Relaxed point defects in Ti2V2C3 (C2/m)

Each is one defect in a periodic cell, named by the atoms that it adds and removes. Nearby atoms may have rearranged, and its site needn't be the most stable one. Unless it was free, the lattice is the bulk crystal's, which may come from another functional.

H in place of one C atom (C29HTi20V20), relaxed in r2SCAN:
70
Lattice="-3.7984 7.5525 -4.9564 -3.7984 -7.5525 -4.9564 -10.0649 0 0.0158" pbc="T T T"
Ti -14.018 0 -9.248
C -15.464 -1.506 -8.64
C -10.393 0 -8.633
C -15.464 1.506 -8.64
V -11.639 -1.501 -8.152
V -11.639 1.501 -8.152
V -6.62 0 -8.119
V -14.857 -4.543 -6.679
V -9.83 -3.029 -6.69
V -14.863 -1.506 -6.693
V -9.815 0 -6.698
V -14.863 1.506 -6.693
V -9.83 3.029 -6.69
V -14.857 4.543 -6.679
C -11.056 -4.534 -6.216
C -6.018 -3.022 -6.229
C -11.052 -1.512 -6.212
C -6.033 0 -6.243
C -11.052 1.512 -6.212
C -6.018 3.022 -6.229
C -11.056 4.534 -6.216
Ti -12.462 -5.995 -5.652
Ti -12.462 5.995 -5.652
Ti -7.46 -4.541 -5.617
Ti -12.496 -3.014 -5.598
Ti -7.471 -1.518 -5.609
Ti -12.492 0 -5.594
Ti -7.471 1.518 -5.609
Ti -12.496 3.014 -5.598
Ti -7.46 4.541 -5.617
C -3.798 -4.545 -4.956
C -3.798 -1.513 -4.956
C -3.798 1.513 -4.956
C -3.798 4.545 -4.956
C -8.831 -6.048 -4.948
C -8.831 -3.029 -4.948
C -8.831 0 -4.948
C -8.831 3.029 -4.948
C -8.831 6.048 -4.948
Ti -10.201 -4.541 -4.28
Ti -5.166 -3.014 -4.299
Ti -10.19 -1.518 -4.288
Ti -5.17 0 -4.303
Ti -10.19 1.518 -4.288
Ti -5.166 3.014 -4.299
Ti -10.201 4.541 -4.28
Ti -5.2 -5.995 -4.245
Ti -5.2 5.995 -4.245
C -6.606 -4.534 -3.681
C -11.643 -3.022 -3.668
C -6.61 -1.512 -3.685
C -11.628 0 -3.653
C -6.61 1.512 -3.685
C -11.643 3.022 -3.668
C -6.606 4.534 -3.681
V -2.805 -4.543 -3.218
V -7.831 -3.029 -3.207
V -2.799 -1.506 -3.204
V -7.847 0 -3.199
V -2.799 1.506 -3.204
V -7.831 3.029 -3.207
V -2.805 4.543 -3.218
V -11.042 0 -1.778
V -6.022 -1.501 -1.745
V -6.022 1.501 -1.745
C -2.198 -1.506 -1.257
C -7.268 0 -1.264
C -2.198 1.506 -1.257
Ti -3.644 0 -0.649
H 0 0 0
